Relaxed structures from a DFT study of an O vacancy in amorphous In-Ga-Zn oxide (In:Ga:Zn = 2:1:1)

They can include metastable forms and reference structures, such as a clean host or a free molecule. Learned potentials proposed many of the starting structures, and made any amorphous part.

A periodic cell (Ga18In36O98Zn18, charge +2), relaxed in r2SCAN:
170
Lattice="13.0015 0 0 0 13.0015 0 0 0 13.0015" pbc="T T T"
O 0.468 0.537 0.057
In 2.818 3.749 0.117
O 12.202 6.351 0.082
Zn 7.391 2.868 0.393
O 7.779 6.336 0.354
Ga 2.132 12.723 0.427
In 9.51 12.774 0.443
O 11.209 11.509 0.528
O 6.644 0.996 0.624
In 1.16 6.613 0.626
Ga 7.742 8.166 0.646
O 9.548 8.719 0.639
In 3.886 8.693 0.73
O 4.548 10.688 0.793
Ga 9.214 5.348 0.89
O 5.858 3.951 1.013
O 5.378 7.309 0.958
Zn 4.74 1.492 1.092
O 2.979 5.659 1.069
O 11.741 3.508 1.183
O 1.898 8.482 1.174
Ga 10.197 2.552 1.375
O 1.085 11.382 1.453
O 8.738 3.694 1.678
O 12.103 8.733 1.682
O 3.276 0.084 1.847
In 12.447 12.772 1.827
Ga 0.738 9.632 1.949
O 8.827 11.543 2.003
O 10.523 0.859 2.099
In 10.38 10.01 2.051
O 2.233 3.301 2.191
O 7.235 8.839 2.334
O 10.081 5.969 2.393
Zn 6.774 0.734 2.666
In 0.13 3.549 2.717
O 0.826 5.682 2.692
Zn 7.196 10.715 2.671
Ga 2.754 5.058 2.821
In 4.12 11.37 2.764
Zn 2.389 1.49 2.933
O 5.345 2.059 2.938
Zn 11.334 7.345 2.916
O 0.318 1.342 3.002
In 6.021 4.065 3.061
In 5.613 7.557 3.086
O 4.129 9.117 3.06
O 6.009 12.034 3.333
O 11.462 11.423 3.371
O 4.517 5.607 3.481
O 7.304 5.626 3.653
Ga 9.11 5.264 3.785
O 10.067 8.726 3.787
O 0.805 9.475 3.808
In 9.619 12.528 3.831
O 8.124 1.046 4.01
O 9.799 3.675 4.422
Zn 8.296 9.145 4.547
O 3.152 1.11 4.593
O 2.279 4.622 4.647
O 3.177 11.332 4.611
O 11.913 6.62 4.745
Ga 12.629 10.64 4.666
O 8.252 11.111 4.655
O 12.713 3.465 4.825
In 0.934 6.361 4.765
In 2.77 9.328 4.813
Zn 4.899 1.768 4.895
In 12.533 1.151 4.991
O 6.56 8.068 4.97
Ga 9.118 2.126 5.138
O 2.728 7.27 5.119
O 0.483 12.208 5.077
O 10.523 0.884 5.235
O 5.73 3.612 5.213
Zn 11.261 4.682 5.382
Zn 6.766 12.115 5.4
Ga 2.26 12.762 5.436
O 9.396 6.187 5.463
Zn 7.412 6.428 5.522
In 4.149 5.031 5.57
In 10.619 8.029 5.813
O 5.764 0.557 6.142
O 11.756 9.828 6.066
O 1.141 1.435 6.233
In 1.337 3.549 6.376
O 8.719 8.786 6.528
O 4.09 9.193 6.639
O 8.32 2.405 6.794
O 3.413 3.407 6.754
Zn 6.789 3.564 6.823
In 6.123 8.989 6.822
O 1.535 9.351 6.773
O 1.109 5.821 6.911
O 7.355 5.432 7.17
O 4.562 6.19 7.226
O 6.867 10.903 7.182
O 11.21 4.676 7.306
In 2.793 7.414 7.263
O 2.709 12.469 7.266
In 9.033 10.404 7.746
In 4.748 0.129 7.855
In 9.338 5.627 7.863
O 10.707 7.274 7.916
In 12.907 10.252 7.859
In 2.964 10.437 7.977
O 9.551 12.344 8.013
O 12.651 12.427 8.029
In 1.217 0.815 8.249
O 0.426 2.892 8.285
In 12.599 6.139 8.292
In 8.393 1.038 8.36
Ga 3.876 3.393 8.492
O 5.735 3.754 8.767
In 6.07 6.127 8.767
O 6.13 8.269 8.767
O 10.962 10.174 8.813
O 3.57 1.569 8.883
In 11.426 3.291 8.93
O 4.603 11.257 8.916
O 6.638 0.025 8.99
Ga 11.112 12.668 8.985
O 10.429 1.458 9.084
O 12.908 8.058 9.128
Ga 6.447 11.151 9.125
O 2.69 4.473 9.329
O 2.987 7.78 9.292
O 9.518 4.154 9.441
Ga 11.099 8.442 9.414
O 1.427 10.484 9.388
O 7.955 10.143 9.609
O 8.077 6.369 9.681
O 12.427 4.915 9.961
Zn 1.097 3.648 10.074
Zn 4.775 8.448 10.167
O 1.295 1.348 10.345
O 7.92 1.933 10.278
Zn 8.045 8.205 10.343
Ga 6.382 3.065 10.39
In 1.425 8.769 10.578
In 3.206 5.956 10.668
O 5.265 6.582 10.707
Ga 8.741 5.069 10.842
O 10.073 7.989 10.812
O 11.728 12.665 10.792
In 3.341 1.156 10.957
Zn 9.779 2.047 10.976
O 5.346 1.751 11.118
O 11.7 2.545 11.219
O 5.976 11.464 11.199
Ga 12.812 1.072 11.427
In 6.86 0.372 11.46
O 7.202 4.23 11.562
O 3.756 9.308 11.561
Zn 7.805 10.537 11.638
O 1.824 7.059 11.684
O 12.675 9.37 11.711
O 8.589 12.23 11.72
O 4.206 4.446 11.756
Zn 12.062 11.109 11.809
O 3.021 12.254 11.847
O 1.105 4.048 12.016
O 7.189 8.827 12.021
Ga 4.377 11.006 11.97
In 12.053 4.478 12.147
O 9.943 4.968 12.23
In 11.239 8.099 12.578
In 5.758 5.606 12.692
O 3.188 1.728 12.94
O 9.32 1.824 12.857

A periodic cell (Ga18In36O98Zn18, charge +2), relaxed in r2SCAN:
170
Lattice="13.0015 0 0 0 13.0015 0 0 0 13.0015" pbc="T T T"
O 3.286 1.758 0.016
O 0.485 0.543 0.06
In 2.76 3.75 0.134
O 12.216 6.367 0.074
Zn 7.538 2.882 0.332
O 7.76 6.32 0.359
Ga 2.094 12.637 0.458
In 9.378 12.82 0.54
O 6.809 0.981 0.639
Ga 7.753 8.155 0.603
O 9.554 8.699 0.625
O 11.106 11.554 0.559
In 1.163 6.658 0.651
In 3.94 8.748 0.82
Zn 4.983 1.867 0.937
Ga 9.237 5.383 0.883
O 4.982 10.711 0.931
O 5.881 3.843 0.998
O 5.361 7.276 0.984
O 2.955 5.657 1.081
O 11.772 3.527 1.195
O 1.929 8.518 1.196
Ga 10.232 2.577 1.408
O 0.96 11.341 1.379
O 8.774 3.732 1.686
O 12.079 8.738 1.694
In 12.4 12.794 1.825
O 3.155 12.96 1.908
Ga 0.71 9.619 1.962
In 10.33 10.026 2.038
O 10.475 0.875 2.136
Zn 6.849 10.724 2.067
O 8.692 11.512 2.061
O 2.224 3.305 2.219
O 7.235 8.847 2.293
O 10.08 5.999 2.392
Zn 6.762 0.697 2.692
O 0.827 5.702 2.719
In 0.136 3.557 2.755
Ga 2.742 5.066 2.842
Zn 2.417 1.471 2.892
O 5.359 2.047 2.934
Zn 11.321 7.375 2.926
In 4.137 11.43 2.893
O 0.295 1.35 3.006
In 6.031 4.054 3.078
In 5.632 7.54 3.088
O 4.128 9.152 3.064
O 11.434 11.433 3.367
O 6.097 11.957 3.396
O 4.516 5.589 3.481
O 7.296 5.636 3.642
Ga 9.102 5.256 3.76
O 10.003 8.755 3.773
O 0.811 9.5 3.82
In 9.594 12.507 3.897
O 8.109 1.042 4.045
O 9.814 3.677 4.39
Zn 8.216 9.29 4.445
O 3.156 1.094 4.578
O 2.272 4.635 4.678
O 11.904 6.657 4.748
Ga 12.61 10.656 4.658
O 3.206 11.329 4.731
In 0.926 6.381 4.795
Zn 4.889 1.776 4.909
O 12.715 3.483 4.859
O 6.533 8.109 4.938
In 2.76 9.33 4.854
In 12.539 1.159 5.003
Ga 9.13 2.139 5.133
O 2.733 7.276 5.144
O 8.478 11.17 5.062
O 0.484 12.214 5.079
O 10.533 0.909 5.247
O 5.715 3.62 5.219
Zn 11.249 4.711 5.381
O 9.402 6.17 5.443
Zn 6.792 12.127 5.392
Zn 7.45 6.51 5.513
Ga 2.251 12.786 5.475
In 4.143 5.043 5.591
In 10.55 8.055 5.781
O 11.736 9.827 6.045
O 5.772 0.577 6.151
O 1.15 1.44 6.254
In 1.339 3.559 6.404
O 8.618 8.741 6.506
O 4.093 9.176 6.691
O 8.343 2.465 6.79
O 3.416 3.412 6.788
Zn 6.801 3.605 6.808
In 6.131 8.963 6.845
O 1.544 9.361 6.798
O 1.1 5.854 6.944
O 7.338 5.478 7.151
O 6.775 10.915 7.173
O 11.21 4.694 7.309
O 4.553 6.201 7.252
In 2.793 7.428 7.307
O 2.712 12.495 7.309
In 8.98 10.518 7.488
In 12.906 10.267 7.841
In 4.763 0.146 7.868
In 9.323 5.638 7.854
O 10.666 7.31 7.887
In 2.983 10.45 8.017
O 9.538 12.396 7.973
O 12.647 12.436 8.013
In 1.214 0.806 8.281
In 8.413 1.087 8.344
O 0.442 2.889 8.319
In 12.554 6.187 8.29
Ga 3.89 3.405 8.527
O 10.931 10.258 8.734
O 5.755 3.779 8.795
In 6.061 6.131 8.787
O 6.139 8.28 8.821
In 11.426 3.302 8.935
O 6.665 0.052 9.001
O 3.647 1.591 8.959
O 4.608 11.295 8.964
Ga 11.098 12.612 8.976
O 10.453 1.449 9.093
O 12.844 8.116 9.114
Ga 6.463 11.164 9.112
O 2.712 4.521 9.336
O 2.999 7.845 9.345
O 9.521 4.173 9.424
Ga 11.019 8.531 9.351
O 1.419 10.502 9.399
O 8.003 10.184 9.521
O 8.069 6.368 9.678
O 12.42 4.946 9.954
Zn 1.105 3.697 10.051
Zn 7.997 8.246 10.237
O 7.96 1.958 10.277
Zn 4.796 8.467 10.259
O 1.358 1.286 10.371
Ga 6.414 3.068 10.397
In 1.349 8.781 10.567
In 3.2 5.986 10.707
O 5.265 6.58 10.739
Ga 8.755 5.078 10.832
O 10.044 8.059 10.777
O 11.745 12.665 10.781
In 3.391 1.136 11.031
Zn 9.848 1.955 10.98
O 5.405 1.778 11.219
O 11.746 2.55 11.207
O 6.074 11.47 11.199
In 6.928 0.374 11.407
Ga 12.842 1.062 11.415
Zn 7.947 10.543 11.542
O 7.229 4.23 11.582
O 1.794 7.094 11.689
O 3.888 9.35 11.724
O 12.649 9.409 11.74
O 8.678 12.265 11.709
O 4.179 4.459 11.798
Zn 12.003 11.141 11.876
O 1.1 4.047 11.984
O 7.229 8.866 11.987
O 3.147 12.225 11.968
In 12.059 4.489 12.142
Ga 4.559 11.03 12.104
O 9.962 5.021 12.22
In 11.226 8.094 12.538
In 5.752 5.578 12.709
O 9.38 1.872 12.859

A periodic cell (Ga18In36O98Zn18, charge +2), relaxed in HSE06:
170
Lattice="13.0015 0 0 0 13.0015 0 0 0 13.0015" pbc="T T T"
O 0.486 0.536 0.05
O 3.304 1.796 0.01
In 2.732 3.766 0.143
O 12.243 6.371 0.053
Zn 7.552 2.897 0.337
O 7.763 6.324 0.364
Ga 2.078 12.609 0.448
In 9.41 12.806 0.527
O 6.798 1.017 0.625
Ga 7.786 8.156 0.611
O 9.584 8.684 0.64
O 11.117 11.544 0.553
In 1.171 6.677 0.653
In 3.95 8.75 0.815
Zn 4.999 1.933 0.923
Ga 9.237 5.379 0.886
O 4.945 10.707 0.927
O 5.908 3.874 1.022
O 5.324 7.253 1.013
O 2.918 5.651 1.103
O 11.783 3.53 1.193
O 1.943 8.525 1.195
O 0.932 11.328 1.341
Ga 10.253 2.566 1.379
O 8.806 3.721 1.664
O 12.09 8.732 1.698
In 12.403 12.792 1.816
O 3.114 12.937 1.906
Ga 0.714 9.617 1.956
In 10.349 10.024 2.04
O 8.718 11.509 2.042
O 10.493 0.868 2.109
Zn 6.875 10.722 2.106
O 2.21 3.311 2.227
O 7.219 8.842 2.271
O 10.068 5.997 2.398
Zn 6.753 0.722 2.683
O 0.819 5.701 2.743
In 0.136 3.563 2.752
Zn 2.401 1.463 2.878
O 5.354 2.073 2.935
Ga 2.728 5.07 2.859
Zn 11.31 7.375 2.936
In 4.132 11.429 2.877
O 0.277 1.352 2.994
In 6.005 4.075 3.098
In 5.626 7.569 3.1
O 4.13 9.158 3.076
O 11.437 11.442 3.358
O 6.079 11.974 3.364
O 4.504 5.601 3.505
O 7.297 5.615 3.662
Ga 9.103 5.263 3.775
O 10.021 8.769 3.774
O 0.822 9.54 3.806
In 9.596 12.515 3.873
O 8.132 1.056 4.005
O 9.798 3.688 4.42
Zn 8.26 9.311 4.508
O 3.116 1.118 4.583
O 2.276 4.641 4.694
Ga 12.613 10.672 4.652
O 3.2 11.336 4.71
O 12.72 3.489 4.846
In 0.919 6.36 4.81
O 11.91 6.66 4.763
Zn 4.868 1.767 4.897
In 2.742 9.347 4.852
In 12.541 1.166 4.983
O 6.547 8.121 4.956
O 8.46 11.206 5.017
Ga 9.132 2.13 5.125
O 0.479 12.23 5.078
O 10.542 0.911 5.22
O 5.695 3.617 5.233
O 2.685 7.306 5.16
Zn 11.249 4.704 5.39
O 9.408 6.188 5.44
Zn 6.784 12.126 5.386
Zn 7.459 6.513 5.518
Ga 2.248 12.785 5.468
In 4.135 5.026 5.606
In 10.579 8.057 5.787
O 11.765 9.821 6.035
O 5.723 0.543 6.133
O 1.115 1.451 6.264
In 1.333 3.552 6.406
O 8.686 8.771 6.502
O 4.069 9.192 6.687
O 8.317 2.412 6.777
O 3.393 3.423 6.813
Zn 6.812 3.603 6.801
In 6.091 8.976 6.84
O 1.54 9.394 6.799
O 1.093 5.832 6.947
O 7.357 5.471 7.159
O 4.556 6.207 7.233
O 6.805 10.888 7.171
O 11.199 4.679 7.317
In 2.801 7.439 7.298
O 2.697 12.512 7.307
In 8.991 10.489 7.565
In 12.897 10.268 7.837
In 4.752 0.151 7.868
In 9.329 5.634 7.868
O 10.677 7.28 7.889
In 2.96 10.47 8.009
O 9.54 12.372 8.028
O 12.651 12.425 8.037
In 1.199 0.81 8.274
In 8.415 1.068 8.345
O 0.437 2.888 8.327
In 12.555 6.16 8.282
Ga 3.896 3.396 8.54
O 10.936 10.202 8.722
O 5.756 3.782 8.8
In 6.066 6.134 8.772
O 6.124 8.265 8.785
In 11.429 3.306 8.942
O 4.611 11.288 8.918
O 6.66 0.051 8.966
O 3.666 1.586 8.974
Ga 11.109 12.646 8.986
O 10.454 1.462 9.075
O 12.85 8.069 9.112
Ga 6.459 11.176 9.092
O 2.989 7.818 9.331
O 9.528 4.178 9.433
O 2.741 4.5 9.384
Ga 11.038 8.489 9.352
O 1.411 10.462 9.394
O 7.975 10.17 9.532
O 8.071 6.363 9.68
Zn 1.104 3.708 10.049
O 12.419 4.942 9.951
Zn 4.787 8.45 10.239
O 7.958 1.937 10.267
Zn 8.023 8.226 10.276
O 1.366 1.26 10.36
Ga 6.431 3.063 10.387
In 1.332 8.743 10.545
In 3.219 5.988 10.715
O 5.275 6.565 10.719
Ga 8.758 5.078 10.838
O 10.064 8.037 10.782
O 11.745 12.672 10.784
In 3.39 1.148 11.043
Zn 9.848 1.955 10.972
O 5.407 1.784 11.2
O 11.749 2.551 11.199
O 6.049 11.501 11.189
In 6.917 0.387 11.435
Ga 12.852 1.069 11.409
Zn 7.904 10.557 11.532
O 7.238 4.221 11.58
O 1.819 7.097 11.693
O 3.918 9.344 11.722
O 12.639 9.392 11.715
O 8.644 12.27 11.733
O 4.171 4.505 11.859
Zn 12.021 11.137 11.873
O 1.084 4.017 11.987
O 7.253 8.863 12.004
O 3.149 12.239 11.968
In 12.062 4.491 12.141
Ga 4.548 11.03 12.103
O 9.968 5.035 12.222
In 11.238 8.087 12.539
In 5.758 5.589 12.726
O 9.399 1.847 12.849

A periodic cell (Ga18In36O98Zn18, charge +2), relaxed in r2SCAN:
170
Lattice="13.0015 0 0 0 13.0015 0 0 0 13.0015" pbc="T T T"
O 12.095 6.309 0.088
Zn 7.137 2.964 0.16
In 3.03 3.801 0.339
O 0.862 4.153 0.322
Ga 2.206 12.207 0.344
In 9.582 12.637 0.413
O 11.286 11.404 0.54
O 6.794 1.069 0.55
O 7.764 6.287 0.551
In 1.115 6.394 0.6
O 3.675 10.857 0.64
In 3.738 8.712 0.721
O 9.543 8.721 0.673
O 5.471 4.053 0.805
Ga 7.765 8.151 0.764
Ga 9.209 5.205 0.947
O 5.408 7.525 1.003
O 3.153 5.758 1.057
O 1.79 8.314 1.166
Zn 5.021 0.932 1.269
O 11.431 3.566 1.338
Ga 10.043 2.419 1.446
O 3.238 0.358 1.46
O 8.488 3.56 1.592
O 1.109 11.274 1.628
O 12.072 8.659 1.742
In 12.506 12.722 1.786
Ga 0.721 9.489 2.016
O 8.904 11.501 2.049
O 10.577 0.755 2.143
In 10.411 9.957 2.114
O 2.587 3.326 2.313
In 0.236 3.587 2.398
O 10.036 5.926 2.419
O 7.278 8.889 2.448
Zn 7.128 0.844 2.605
Zn 7.181 10.811 2.646
O 5.922 12.22 2.572
O 0.955 5.691 2.729
In 4.029 11.412 2.673
O 0.422 1.373 2.834
O 5.602 2.071 2.832
Zn 2.421 1.474 2.878
In 6.097 4.089 2.911
Ga 2.874 5.159 2.868
Zn 11.302 7.279 2.938
O 4.122 9.21 2.983
In 5.58 7.658 3.124
O 11.531 11.362 3.411
O 4.647 5.67 3.475
O 7.387 5.526 3.674
O 10.055 8.678 3.845
Ga 9.191 5.249 3.895
O 0.835 9.394 3.873
In 9.715 12.466 3.857
O 8.326 1.048 4.018
O 3.368 0.969 4.402
O 9.992 3.664 4.371
Zn 8.259 9.09 4.543
O 8.078 11.098 4.566
O 3.319 11.343 4.595
Zn 5.085 1.713 4.728
O 12.907 3.41 4.707
O 2.419 4.72 4.691
In 0.967 6.426 4.747
O 11.91 6.563 4.745
Ga 12.713 10.633 4.716
In 12.735 1.165 4.867
In 2.803 9.388 4.855
O 6.566 7.958 5.014
O 0.649 12.19 5.035
Ga 9.393 2.096 5.127
O 5.829 3.558 5.109
O 2.768 7.35 5.079
O 10.747 0.812 5.199
Zn 11.475 4.588 5.362
Zn 7.332 6.247 5.549
Ga 2.444 12.781 5.462
In 4.317 4.99 5.566
O 9.351 6.166 5.561
Zn 6.853 11.954 5.705
In 10.625 8.002 5.859
O 5.841 0.463 6.032
O 1.386 1.382 6.14
O 11.817 9.794 6.093
In 1.449 3.555 6.291
O 8.736 8.826 6.546
O 8.645 2.396 6.747
Zn 6.926 3.325 6.696
O 3.527 3.396 6.738
O 4.134 9.222 6.704
O 1.607 9.437 6.794
O 1.109 5.879 6.854
In 6.122 8.754 6.901
O 4.661 6.279 7.143
O 7.327 5.244 7.214
In 2.812 7.411 7.222
O 11.3 4.629 7.299
O 6.768 10.726 7.289
O 2.986 12.496 7.329
In 9.357 5.516 7.803
In 4.982 0.64 7.875
O 10.718 7.184 7.939
In 12.945 10.216 7.895
In 9.021 10.341 7.897
O 12.68 12.402 8.023
O 0.417 2.806 8.112
In 3.045 10.479 8.052
O 9.456 12.33 8.071
In 1.277 0.79 8.179
O 6.388 2.295 8.283
In 8.309 1.1 8.396
In 12.684 6.022 8.358
Ga 3.753 3.537 8.514
In 6.071 6.005 8.835
O 10.982 10.114 8.835
O 3.459 1.695 8.865
In 11.464 3.213 8.905
O 6.141 8.085 8.869
Ga 11.099 12.646 8.941
O 2.377 4.641 9.045
O 10.451 1.418 9.112
O 12.92 7.969 9.147
O 6.486 12.784 9.126
Ga 6.356 10.951 9.167
O 2.962 7.678 9.271
O 9.572 4.096 9.41
Ga 11.109 8.355 9.405
O 1.452 10.414 9.43
O 5.148 4.237 9.476
O 4.575 10.534 9.521
O 8.04 6.252 9.743
O 7.895 10.025 9.692
Zn 1.14 3.452 10.006
Ga 6.352 2.905 10.147
O 12.573 4.722 10.057
Zn 4.661 8.421 10.138
O 1.22 1.368 10.285
O 7.971 1.779 10.401
Zn 8.073 8.089 10.408
In 3.098 5.844 10.52
In 1.42 8.657 10.614
Ga 8.71 4.897 10.827
O 10.079 7.955 10.817
O 11.692 12.58 10.764
In 3.29 1.361 10.949
Zn 9.866 1.876 11.015
O 5.017 6.512 10.979
O 5.328 1.714 11.189
O 11.801 2.459 11.306
Ga 12.829 0.92 11.423
O 2.89 3.404 11.374
In 6.857 0.265 11.481
O 7.121 4.114 11.492
O 1.683 6.806 11.61
O 3.541 9.19 11.61
Ga 4.184 10.95 11.554
O 5.941 11.394 11.612
O 3.013 12.407 11.627
O 12.699 9.299 11.741
Zn 7.713 10.417 11.739
Zn 12.06 11.027 11.768
O 8.582 12.069 11.75
O 7.194 8.657 12.084
In 11.992 4.36 12.291
O 9.865 4.848 12.252
In 11.215 8.068 12.599
In 5.837 5.849 12.77
O 9.478 1.641 12.862
O 0.593 0.256 12.96

A periodic cell (Ga18In36O98Zn18, charge +2), relaxed in HSE06:
170
Lattice="13.0015 0 0 0 13.0015 0 0 0 13.0015" pbc="T T T"
O 12.117 6.32 0.064
Zn 7.118 2.991 0.172
In 2.939 3.779 0.326
O 0.834 4.175 0.316
Ga 2.206 12.208 0.357
In 9.59 12.617 0.407
O 6.787 1.088 0.545
O 11.286 11.403 0.537
O 7.736 6.295 0.573
In 1.118 6.402 0.605
In 3.718 8.747 0.718
O 9.575 8.699 0.688
O 3.661 10.863 0.673
O 5.52 4.089 0.845
Ga 7.8 8.155 0.777
Ga 9.182 5.207 0.946
O 3.15 5.711 1.035
O 5.342 7.543 1.033
O 1.801 8.303 1.203
Zn 5.025 0.921 1.295
O 11.451 3.551 1.328
Ga 10.064 2.407 1.411
O 3.234 0.359 1.464
O 8.525 3.541 1.565
O 1.08 11.273 1.597
O 12.08 8.658 1.746
In 12.502 12.729 1.769
Ga 0.72 9.494 2.015
O 8.925 11.491 2.043
O 10.587 0.749 2.124
In 10.428 9.954 2.115
O 2.562 3.32 2.3
In 0.231 3.593 2.399
O 10.032 5.909 2.415
O 7.263 8.893 2.432
Zn 7.132 0.862 2.599
Zn 7.201 10.821 2.649
O 5.92 12.221 2.563
O 0.972 5.68 2.727
In 4.045 11.399 2.687
O 0.407 1.377 2.829
O 5.608 2.08 2.847
Zn 2.411 1.467 2.876
In 6.07 4.099 2.94
Ga 2.883 5.148 2.857
Zn 11.283 7.279 2.939
O 4.12 9.228 3.023
In 5.569 7.697 3.133
O 11.527 11.37 3.402
O 4.643 5.693 3.483
O 7.406 5.471 3.7
O 10.064 8.684 3.841
In 9.725 12.472 3.835
Ga 9.207 5.227 3.896
O 0.838 9.441 3.864
O 8.355 1.051 3.988
O 3.333 1.004 4.428
O 10.005 3.657 4.399
Zn 8.289 9.122 4.59
O 8.081 11.118 4.555
O 3.295 11.36 4.584
Zn 5.073 1.707 4.733
O 12.922 3.422 4.706
O 2.432 4.722 4.686
In 0.976 6.388 4.75
O 11.933 6.569 4.745
Ga 12.708 10.657 4.708
In 12.735 1.178 4.853
In 2.769 9.411 4.861
O 6.58 7.967 5.021
O 0.638 12.214 5.036
Ga 9.402 2.082 5.121
O 5.793 3.566 5.133
O 2.722 7.379 5.097
O 10.759 0.807 5.179
Zn 11.481 4.59 5.375
Zn 7.371 6.258 5.541
Ga 2.431 12.79 5.467
In 4.306 5.005 5.579
O 9.382 6.162 5.553
Zn 6.836 11.925 5.72
In 10.66 8.004 5.852
O 5.809 0.434 6.027
O 1.355 1.396 6.148
O 11.835 9.798 6.078
In 1.448 3.551 6.295
O 8.818 8.84 6.541
O 8.62 2.346 6.726
Zn 6.934 3.334 6.699
O 4.092 9.246 6.704
O 3.498 3.457 6.777
O 1.593 9.464 6.803
O 1.118 5.865 6.866
In 6.039 8.707 6.893
O 4.68 6.329 7.111
O 7.357 5.254 7.216
In 2.799 7.429 7.217
O 11.311 4.619 7.312
O 6.765 10.654 7.256
O 2.954 12.505 7.334
In 9.38 5.518 7.803
In 4.992 0.658 7.873
O 10.741 7.164 7.933
In 12.934 10.24 7.879
In 9.034 10.32 7.916
O 12.671 12.404 8.023
O 0.43 2.82 8.13
In 3.021 10.5 8.056
O 9.452 12.309 8.099
In 1.254 0.796 8.168
O 6.4 2.287 8.279
In 8.306 1.08 8.385
In 12.697 5.998 8.363
Ga 3.752 3.548 8.549
In 6.094 6 8.829
O 10.995 10.079 8.819
O 3.478 1.701 8.858
In 11.477 3.22 8.92
O 6.111 8.067 8.853
Ga 11.097 12.664 8.934
O 10.46 1.43 9.084
O 2.398 4.647 9.122
Ga 6.351 10.933 9.108
O 6.486 12.758 9.066
O 12.928 7.922 9.166
O 2.954 7.698 9.259
O 9.591 4.116 9.408
Ga 11.129 8.33 9.395
O 1.433 10.405 9.421
O 5.183 4.242 9.453
O 4.574 10.54 9.504
O 7.873 10.008 9.678
O 8.038 6.254 9.755
Zn 1.148 3.435 10.031
Ga 6.365 2.887 10.136
O 12.582 4.72 10.062
Zn 4.66 8.423 10.14
O 1.223 1.321 10.257
O 7.98 1.736 10.377
Zn 8.109 8.077 10.449
In 3.093 5.917 10.519
In 1.395 8.668 10.604
Ga 8.706 4.887 10.823
O 10.105 7.963 10.816
O 11.684 12.587 10.754
In 3.3 1.313 10.923
Zn 9.876 1.845 10.994
O 5.007 6.502 11.014
O 5.335 1.681 11.147
O 11.82 2.466 11.291
Ga 12.836 0.917 11.409
O 2.863 3.292 11.407
In 6.867 0.271 11.498
O 7.143 4.072 11.467
Ga 4.182 10.956 11.526
O 1.707 6.857 11.634
O 3.551 9.208 11.611
O 5.92 11.425 11.625
O 3.006 12.392 11.637
O 12.694 9.306 11.738
Zn 7.66 10.424 11.715
Zn 12.055 11.037 11.769
O 8.56 12.06 11.774
O 7.213 8.653 12.107
In 11.974 4.369 12.291
O 9.858 4.879 12.254
In 11.231 8.068 12.594
O 9.524 1.601 12.841
In 5.784 5.885 12.831
O 0.588 0.257 12.95
